Relaxed structures: P42/n Zr3Ge(110) on R-3m B13C2(01-12)

1 cell of Zr3Ge(110) on 3 of B13C2(01-12), with [001] along [2-1-10]; the film is strained by +3.4% and −0.8% in the plane and −0.9% along its normal. The learned potential PET-MAD placed the film on the substrate, for up to three pairs of terminations. DFT then relaxed up to 6 Å on each side of the interface, with the rest of the substrate held and the rest of the film rigid, and the same atoms of each slab alone.

The interface (117 B, 18 C, 16 Ge and 48 Zr atoms), relaxed in r2SCAN+rVV10:
199
Lattice="0 5.6441 0 -15.5384 0 0 0 0 40.32" pbc="T T F"
B -14.57 2.826 7.388
B -9.39 2.826 7.388
B -4.211 2.826 7.388
B -13.183 2.015 7.635
B -8.004 2.015 7.635
B -2.824 2.015 7.635
B -13.182 3.634 7.639
B -8.003 3.634 7.639
B -2.824 3.634 7.639
C -15.349 0.003 8.034
C -10.17 0.003 8.034
C -4.99 0.003 8.034
B -14.658 1.346 8.252
B -9.478 1.346 8.252
B -4.299 1.346 8.252
B -14.656 4.301 8.253
B -9.477 4.301 8.253
B -4.297 4.301 8.253
B -11.442 0.003 8.63
B -6.262 0.003 8.63
B -1.083 0.003 8.63
B -12.104 2.823 8.716
B -6.924 2.823 8.716
B -1.745 2.823 8.716
B -10.435 2.825 8.765
B -5.255 2.825 8.765
B -0.076 2.825 8.765
B -13.113 1.351 9.237
B -7.934 1.351 9.237
B -2.754 1.351 9.237
B -13.117 4.295 9.242
B -7.937 4.295 9.242
B -2.758 4.295 9.242
C -12.438 0.002 9.672
C -7.258 0.002 9.672
C -2.079 0.002 9.672
B -14.642 1.927 9.998
B -9.463 1.927 9.998
B -4.283 1.927 9.998
B -14.641 3.718 9.999
B -9.461 3.718 9.999
B -4.282 3.718 9.999
B -13.078 2.821 10.22
B -7.899 2.821 10.22
B -2.719 2.821 10.22
B -11.639 0.002 11.055
B -6.46 0.002 11.055
B -1.28 0.002 11.055
B -15.274 0.914 11.258
B -10.095 0.914 11.258
B -4.915 0.914 11.258
B -15.276 4.732 11.257
B -10.096 4.732 11.257
B -4.917 4.732 11.257
C -12.318 2.822 11.624
C -7.138 2.822 11.624
C -1.959 2.822 11.624
B -11.606 1.454 12.065
B -6.426 1.454 12.065
B -1.247 1.454 12.065
B -11.606 4.19 12.065
B -6.426 4.19 12.065
B -1.247 4.19 12.065
B -14.311 0 12.469
B -9.132 0 12.469
B -3.953 0 12.469
B -13.434 2.822 12.528
B -8.255 2.822 12.528
B -3.075 2.822 12.528
B -12.557 0 12.588
B -7.377 0 12.588
B -2.198 0 12.588
B -15.262 1.454 12.992
B -10.083 1.454 12.992
B -4.903 1.454 12.992
B -15.262 4.19 12.992
B -10.083 4.19 12.992
B -4.903 4.19 12.992
C -14.556 2.822 13.412
C -4.183 2.815 13.447
C -9.354 2.83 13.46
B -11.583 0.916 13.785
B -6.412 0.922 13.814
B -1.231 0.9 13.789
B -11.585 4.749 13.798
B -6.418 4.746 13.813
B -1.242 4.724 13.798
B -10.046 0.007 14.012
B -15.253 5.637 14.009
B -4.866 5.637 14.018
B -13.779 2.826 14.788
B -3.423 2.774 14.844
B -8.627 2.861 14.889
B -12.232 1.922 15.015
B -12.25 3.755 15.036
B -7.06 1.941 15.084
B -1.855 1.882 15.058
B -1.878 3.706 15.06
B -7.065 3.783 15.103
C -9.307 0.04 15.469
C -14.553 5.642 15.458
C -4.099 5.594 15.465
B -13.773 1.353 15.773
B -13.809 4.276 15.817
B -3.325 1.302 15.853
B -8.582 1.405 15.888
B -3.387 4.215 15.872
B -8.601 4.329 15.953
B -14.754 2.813 16.257
B -11.306 2.829 16.305
B -6.089 2.829 16.34
B -0.885 2.794 16.278
B -5.189 0.001 16.404
B -4.322 2.736 16.384
B -9.565 2.862 16.432
B -10.385 5.637 16.41
B -0.04 5.626 16.506
B -12.271 1.378 16.716
B -12.29 4.29 16.734
B -1.77 1.34 16.791
B -7.071 1.41 16.823
B -1.849 4.219 16.797
B -7.055 4.345 16.838
C -11.548 0.044 17.252
C -6.308 0.091 17.295
B -13.808 1.859 17.405
C -1.184 5.57 17.381
B -13.889 3.666 17.52
B -3.189 1.849 17.587
B -8.586 1.981 17.566
B -3.355 3.553 17.557
B -8.579 3.725 17.741
B -12.385 2.84 17.753
B -7.068 2.9 17.804
B -1.73 2.819 17.881
Zr -5.079 2.08 18.802
Zr -10.719 1.815 18.892
Zr -2.972 5.34 18.93
Zr -12.506 4.832 19.081
Zr -6.49 4.815 19.36
Zr -0.012 4.915 19.365
Zr -14.058 2.198 19.599
Zr -7.913 2.009 19.795
Zr -1.803 2.313 20.47
Zr -9.487 4.593 20.593
Ge -4.262 3.69 21.033
Ge -11.905 3.191 21.196
Zr -4.636 0.795 21.66
Zr -12.387 0.465 21.788
Ge -15.247 0.832 21.769
Ge -7.4 0.301 21.868
Zr -6.782 3.259 22.215
Zr -14.6 3.605 22.176
Zr -1.933 4.921 22.177
Zr -9.629 1.958 22.327
Zr -1.354 1.97 23.877
Zr -9.123 4.891 23.876
Zr -4.188 3.264 23.966
Zr -11.969 3.592 23.962
Ge -3.589 0.397 24.338
Ge -11.348 0.832 24.337
Zr -14.136 0.461 24.381
Zr -6.384 0.795 24.378
Ge -14.549 3.219 24.973
Ge -6.774 3.656 24.978
Zr -9.193 2.208 25.48
Zr -1.419 4.649 25.467
Zr -12.451 2.088 26.695
Zr -4.685 4.812 26.691
Zr -10.862 5.042 26.749
Zr -3.079 1.846 26.75
Zr -0.125 1.836 27.15
Zr -7.901 5.053 27.144
Zr -6.3 2.079 27.213
Zr -14.072 4.801 27.213
Zr -9.573 2.24 28.416
Zr -1.805 4.652 28.41
Ge -4.229 3.226 28.946
Ge -12 3.664 28.952
Zr -4.625 0.452 29.547
Zr -12.399 0.797 29.548
Ge -15.166 0.376 29.566
Ge -7.393 0.87 29.562
Zr -14.583 3.243 29.929
Zr -6.814 3.65 29.925
Zr -1.871 1.967 30.02
Zr -9.64 4.932 30.013
Zr -9.129 2.014 31.571
Zr -1.356 4.868 31.573
Zr -11.984 3.404 31.762
Zr -4.214 3.483 31.759
Ge -11.376 0.517 32.164
Zr -6.399 0.569 32.16
Zr -14.17 0.673 32.163
Ge -3.602 0.724 32.162
Ge -6.792 3.341 32.724
Ge -14.562 3.541 32.73
Zr -1.341 2.142 32.983
Zr -9.109 4.746 32.974

The strained slab of P42/n Zr3Ge(110) alone (16 Ge and 48 Zr atoms), relaxed in r2SCAN+rVV10:
64
Lattice="0 5.6441 0 -15.5384 0 0 0 0 28" pbc="T T F"
Zr -4.836 2.151 6.958
Zr -12.602 4.685 6.957
Zr -10.901 1.531 7.292
Zr -3.131 5.305 7.294
Zr -13.991 1.91 7.435
Zr -6.224 4.927 7.437
Zr -7.814 2.03 7.607
Zr -0.044 4.81 7.609
Zr -1.794 2.213 8.634
Zr -9.564 4.624 8.633
Ge -12.001 3.158 9.203
Ge -4.231 3.678 9.206
Zr -12.377 0.354 9.756
Ge -7.406 0.383 9.829
Ge -15.173 0.812 9.831
Zr -4.609 0.839 9.756
Zr -6.803 3.287 10.192
Zr -14.572 3.552 10.193
Zr -9.648 1.942 10.271
Zr -1.879 4.895 10.27
Zr -1.363 1.953 11.905
Zr -9.132 4.874 11.903
Zr -4.197 3.247 11.994
Zr -11.978 3.575 11.99
Zr -14.145 0.444 12.408
Ge -3.599 0.38 12.366
Ge -11.357 0.815 12.365
Zr -6.394 0.778 12.405
Ge -14.559 3.202 13.001
Ge -6.783 3.639 13.006
Zr -9.203 2.191 13.508
Zr -1.429 4.632 13.495
Zr -12.46 2.071 14.723
Zr -4.695 4.795 14.719
Zr -3.089 1.829 14.778
Zr -10.872 5.025 14.776
Zr -0.135 1.819 15.177
Zr -6.309 2.062 15.24
Zr -14.082 4.784 15.241
Zr -7.911 5.036 15.171
Zr -9.582 2.223 16.443
Zr -1.815 4.635 16.438
Ge -4.239 3.209 16.974
Ge -12.009 3.647 16.979
Ge -15.176 0.359 17.593
Zr -4.634 0.435 17.575
Zr -12.409 0.78 17.576
Ge -7.403 0.853 17.59
Zr -1.88 1.95 18.048
Zr -14.593 3.226 17.956
Zr -6.823 3.633 17.953
Zr -9.649 4.915 18.041
Zr -9.139 1.997 19.599
Zr -1.366 4.851 19.601
Zr -11.993 3.387 19.789
Zr -4.224 3.466 19.787
Ge -11.385 0.5 20.192
Zr -6.408 0.552 20.187
Zr -14.18 0.656 20.19
Ge -3.611 0.707 20.19
Ge -6.802 3.324 20.752
Ge -14.571 3.524 20.758
Zr -1.351 2.125 21.01
Zr -9.119 4.729 21.002

The interface (117 B, 18 C, 16 Ge and 48 Zr atoms), relaxed in r2SCAN+rVV10:
199
Lattice="0 5.6441 0 -15.5384 0 0 0 0 40.32" pbc="T T F"
C -13.063 2.819 7.436
C -7.883 2.819 7.436
C -2.704 2.819 7.436
B -12.565 1.447 7.829
B -7.386 1.447 7.829
B -2.207 1.447 7.829
B -12.576 4.191 7.838
B -7.396 4.191 7.838
B -2.217 4.191 7.838
B -14.403 2.843 7.997
B -9.223 2.843 7.997
B -4.044 2.843 7.997
B -13.51 0.002 8.24
B -8.33 0.002 8.24
B -3.151 0.002 8.24
B -15.203 0 8.32
B -10.023 0 8.32
B -4.844 0 8.32
B -10.997 1.42 8.688
B -5.817 1.42 8.688
B -0.638 1.42 8.688
B -10.994 4.221 8.689
B -5.815 4.221 8.689
B -0.635 4.221 8.689
C -15.481 2.822 8.985
C -10.301 2.822 8.985
C -5.122 2.822 8.985
B -12.521 0.883 9.488
B -7.342 0.883 9.488
B -2.162 0.883 9.488
B -12.523 4.762 9.489
B -7.343 4.762 9.489
B -2.163 4.762 9.489
B -11.024 0 9.733
B -5.844 0 9.733
B -0.665 0 9.733
B -14.703 2.822 10.437
B -9.523 2.822 10.437
B -4.344 2.822 10.437
B -13.172 1.928 10.692
B -7.992 1.928 10.692
B -2.813 1.928 10.692
B -13.171 3.717 10.693
B -7.991 3.717 10.693
B -2.812 3.717 10.693
C -15.359 5.643 11.09
C -10.179 5.643 11.09
C -5 5.643 11.09
B -14.668 1.381 11.495
B -9.489 1.381 11.495
B -4.309 1.381 11.495
B -14.667 4.261 11.495
B -9.488 4.261 11.495
B -4.308 4.261 11.495
B -12.207 2.822 11.89
B -7.028 2.822 11.89
B -1.848 2.822 11.89
B -11.33 0 11.95
B -6.15 0 11.95
B -0.971 0 11.95
B -10.453 2.822 12.01
B -5.273 2.822 12.01
B -0.094 2.822 12.01
B -13.158 1.368 12.414
B -7.979 1.368 12.414
B -2.799 1.368 12.414
B -13.158 4.276 12.414
B -7.979 4.276 12.414
B -2.799 4.276 12.414
C -12.447 0 12.854
C -7.267 0 12.854
C -2.088 0 12.854
B -14.659 1.929 13.212
B -9.48 1.929 13.212
B -4.3 1.929 13.212
B -14.659 3.715 13.212
B -9.48 3.715 13.212
B -4.3 3.715 13.212
B -13.097 2.822 13.444
B -7.917 2.822 13.444
B -2.738 2.822 13.444
B -6.496 0.006 14.241
B -1.286 0.004 14.219
B -11.701 5.634 14.269
B -4.949 0.908 14.441
B -15.284 0.918 14.463
B -10.145 0.91 14.46
B -15.289 4.727 14.467
B -10.141 4.721 14.459
B -4.95 4.721 14.475
C -12.35 2.814 14.884
C -2.059 2.827 14.926
C -7.171 2.856 14.872
B -6.475 1.468 15.227
B -1.276 1.471 15.204
B -1.288 4.191 15.21
B -11.662 1.425 15.289
B -11.646 4.196 15.294
B -6.464 4.239 15.3
B -2.271 0.016 15.642
B -9.151 0.004 15.711
B -3.965 0.005 15.652
B -8.369 2.854 15.664
B -7.437 0.051 15.759
B -13.47 2.828 15.764
B -14.354 5.642 15.799
B -12.618 5.631 15.836
B -10.145 1.405 16.148
B -4.948 1.461 16.109
B -15.322 1.44 16.18
B -2.868 2.848 16.23
B -15.346 4.216 16.192
B -10.114 4.212 16.165
B -4.932 4.237 16.255
C -9.502 2.784 16.597
C -14.595 2.842 16.668
C -4.328 2.783 16.695
B -1.35 0.914 16.886
B -6.418 0.963 16.928
B -1.396 4.756 16.895
B -11.587 0.882 17.037
B -11.574 4.756 17.043
B -6.458 4.868 17.015
B -10.069 5.632 17.224
B -15.45 0.016 17.269
B -4.858 0.131 17.282
B -8.283 2.665 17.526
B -2.264 1.969 17.853
B -13.466 2.878 17.94
B -2.243 3.688 17.919
B -3.975 1.675 18.042
B -6.876 2.183 18.114
B -7.29 3.778 18.191
B -12.094 1.963 18.295
B -12.097 3.741 18.312
Zr -8.049 0.256 18.593
Zr -0.156 2.732 18.6
Zr -13.675 5.62 18.707
Zr -5.103 3.698 18.77
Zr -9.752 3.099 19.099
Zr -1.634 5.622 19.203
Zr -11.008 0.126 19.493
Zr -2.761 2.845 19.979
Zr -4.798 0.614 20.306
Zr -12.683 2.81 20.458
Ge -15.083 1.275 20.934
Ge -7.261 1.809 20.933
Zr -7.664 4.569 21.475
Zr -15.459 4.199 21.614
Ge -10.472 4.182 21.734
Ge -2.725 4.781 21.786
Zr -9.803 1.467 22.043
Zr -12.731 0.139 22.186
Zr -2.033 1.712 22.237
Zr -4.955 3.092 22.179
Zr -4.432 0.121 23.774
Zr -12.201 3.043 23.773
Zr -7.266 1.415 23.863
Zr -15.048 1.743 23.859
Ge -6.668 4.192 24.235
Ge -14.427 4.627 24.234
Zr -1.676 4.257 24.278
Zr -9.463 4.591 24.275
Ge -2.09 1.371 24.87
Ge -9.852 1.808 24.875
Zr -12.272 0.359 25.378
Zr -4.498 2.8 25.364
Zr -15.529 0.239 26.592
Zr -7.764 2.963 26.588
Zr -13.941 3.194 26.646
Zr -6.158 5.641 26.647
Zr -10.98 3.204 27.041
Zr -3.204 5.631 27.047
Zr -9.378 0.231 27.11
Zr -1.612 2.953 27.11
Zr -12.652 0.391 28.313
Zr -4.884 2.804 28.307
Ge -7.308 1.378 28.843
Ge -15.078 1.816 28.849
Zr -7.704 4.248 29.444
Zr -15.478 4.592 29.445
Ge -2.707 4.172 29.463
Ge -10.472 4.666 29.46
Zr -2.123 1.394 29.826
Zr -9.893 1.802 29.823
Zr -4.949 0.118 29.917
Zr -12.718 3.083 29.91
Zr -12.208 0.165 31.468
Zr -4.435 3.02 31.47
Zr -15.063 1.556 31.659
Zr -7.293 1.634 31.657
Ge -14.454 4.313 32.061
Zr -9.477 4.364 32.057
Ge -6.681 4.519 32.059
Zr -1.71 4.469 32.06
Ge -9.871 1.492 32.621
Ge -2.102 1.692 32.627
Zr -4.42 0.293 32.88
Zr -12.188 2.897 32.871

The interface (117 B, 18 C, 16 Ge and 48 Zr atoms), relaxed in r2SCAN+rVV10:
199
Lattice="0 5.6441 0 -15.5384 0 0 0 0 40.32" pbc="T T F"
B -12.351 4.807 7.37
B -7.172 4.807 7.37
B -1.992 4.807 7.37
B -12.675 0.646 7.583
B -7.496 0.646 7.583
B -2.316 0.646 7.583
B -10.895 5.295 7.603
B -5.715 5.295 7.603
B -0.536 5.295 7.603
B -14.572 2.838 8.346
B -9.392 2.838 8.346
B -4.213 2.838 8.346
B -13.119 1.961 8.41
B -7.94 1.961 8.41
B -2.76 1.961 8.41
B -13.119 3.716 8.392
B -7.94 3.716 8.392
B -2.76 3.716 8.392
C -15.249 0.012 8.748
C -10.07 0.012 8.748
C -4.89 0.012 8.748
B -14.635 1.375 9.226
B -9.456 1.375 9.226
B -4.276 1.375 9.226
B -14.617 4.276 9.237
B -9.438 4.276 9.237
B -4.258 4.276 9.237
B -11.57 5.588 9.23
B -6.391 5.588 9.23
B -1.211 5.588 9.23
B -12.145 2.831 9.633
B -6.965 2.831 9.633
B -1.786 2.831 9.633
B -10.438 2.826 9.688
B -5.259 2.826 9.688
B -0.079 2.826 9.688
B -13.13 1.374 10.158
B -7.95 1.374 10.158
B -2.771 1.374 10.158
B -13.13 4.268 10.163
B -7.95 4.268 10.163
B -2.771 4.268 10.163
C -12.389 5.644 10.48
C -7.21 5.644 10.48
C -2.03 5.644 10.48
B -14.637 1.912 10.929
B -9.458 1.912 10.929
B -4.278 1.912 10.929
B -14.635 3.731 10.938
B -9.456 3.731 10.938
B -4.276 3.731 10.938
B -13.087 2.821 11.127
B -7.908 2.821 11.127
B -2.728 2.821 11.127
B -11.667 0 11.925
B -6.488 0 11.925
B -1.308 0 11.925
B -15.284 0.893 12.157
B -10.105 0.893 12.157
B -4.925 0.893 12.157
B -15.284 4.751 12.157
B -10.105 4.751 12.157
B -4.925 4.751 12.157
C -12.318 2.822 12.515
C -7.138 2.822 12.515
C -1.959 2.822 12.515
B -11.606 1.454 12.955
B -6.426 1.454 12.955
B -1.247 1.454 12.955
B -11.606 4.19 12.955
B -6.426 4.19 12.955
B -1.247 4.19 12.955
B -14.311 0 13.359
B -9.132 0 13.359
B -7.411 0.007 13.432
B -3.953 0 13.359
B -13.434 2.822 13.419
B -8.255 2.822 13.419
B -3.075 2.822 13.419
B -12.585 0.006 13.46
B -2.232 5.644 13.474
B -10.106 1.444 13.874
B -4.925 1.423 13.861
B -15.273 1.455 13.88
B -15.265 4.201 13.885
B -10.106 4.21 13.88
B -4.916 4.199 13.864
C -14.548 2.829 14.344
C -9.402 2.831 14.302
C -4.221 2.799 14.298
B -6.432 4.758 14.613
B -11.613 0.926 14.707
B -6.433 0.9 14.654
B -1.242 0.909 14.65
B -11.619 4.748 14.664
B -1.218 4.733 14.762
B -15.177 0.02 14.909
B -10.082 0.013 14.896
B -4.907 5.634 14.894
B -3.513 2.741 15.707
B -8.667 2.82 15.698
B -13.832 2.897 15.779
B -7.092 3.695 15.753
B -7.092 1.928 15.858
B -1.943 1.865 15.853
B -12.26 3.783 15.925
B -12.231 1.942 16.018
B -1.967 3.626 15.971
C -14.545 0.064 16.438
C -9.336 5.631 16.408
C -4.21 5.569 16.367
B -0.587 5.52 16.49
B -8.593 1.4 16.651
B -3.497 4.172 16.666
B -3.453 1.293 16.791
B -13.761 1.458 16.771
B -8.59 4.246 16.76
B -13.797 4.334 16.887
B -6.09 2.871 17.199
B -6.901 4.423 17.209
B -10.589 5.598 17.19
B -1.796 1.065 17.3
B -4.298 2.741 17.321
B -1.044 2.662 17.274
B -9.458 2.805 17.347
B -14.806 2.893 17.306
B -11.324 2.867 17.28
B -5.381 5.513 17.262
B -12.121 4.399 17.518
B -7.116 1.516 17.553
B -2.203 3.982 17.73
B -12.271 1.433 17.861
C -1.376 5.374 17.957
C -6.602 0.038 18.053
C -11.492 0.069 18.323
Zr -14.981 0.816 18.651
Zr -8.828 0.843 19.015
Zr -13.26 3.328 19.236
Zr -7.551 3.694 19.181
Zr -5.465 1.511 19.254
Zr -2.516 1.394 19.405
Zr -10.483 3.775 19.352
Zr -0.705 3.793 19.442
Zr -11.944 0.788 20.509
Zr -4.108 4.059 20.513
Ge -14.338 5.031 21.119
Ge -6.595 5.401 21.206
Ge -9.732 2.184 21.575
Zr -14.721 2.177 21.709
Zr -6.947 2.552 21.802
Ge -1.987 2.74 21.792
Zr -9.181 5.067 22.097
Zr -4.206 1.072 22.152
Zr -11.994 3.765 22.237
Zr -1.382 5.469 22.186
Zr -11.465 1.059 23.846
Zr -3.696 3.781 23.847
Zr -6.53 5.075 23.936
Zr -14.311 5.403 23.932
Ge -5.932 2.208 24.308
Ge -13.69 2.643 24.308
Zr -8.727 2.607 24.348
Zr -0.94 2.272 24.351
Ge -1.353 5.031 24.943
Ge -9.116 5.467 24.948
Zr -3.761 0.816 25.437
Zr -11.535 4.019 25.45
Zr -7.028 0.979 26.661
Zr -13.205 1.21 26.719
Zr -5.422 3.657 26.721
Zr -14.793 3.899 26.665
Zr -10.243 1.22 27.114
Zr -2.467 3.647 27.12
Zr -0.876 0.969 27.183
Zr -8.642 3.891 27.183
Zr -4.148 0.819 28.38
Zr -11.915 4.051 28.385
Ge -6.572 5.038 28.916
Ge -14.342 5.476 28.922
Ge -1.97 2.188 29.536
Zr -6.967 2.264 29.517
Zr -14.742 2.608 29.518
Ge -9.735 2.682 29.533
Zr -1.387 5.054 29.899
Zr -9.156 5.462 29.895
Zr -11.982 1.099 29.983
Zr -4.213 3.778 29.99
Zr -3.698 1.035 31.543
Zr -11.472 3.825 31.541
Zr -14.326 5.215 31.732
Zr -6.556 5.294 31.73
Ge -13.718 2.328 32.134
Zr -8.741 2.38 32.13
Ge -5.944 2.535 32.133
Zr -0.974 2.484 32.133
Ge -9.135 5.152 32.694
Ge -1.366 5.352 32.7
Zr -11.451 0.913 32.944
Zr -3.684 3.953 32.953
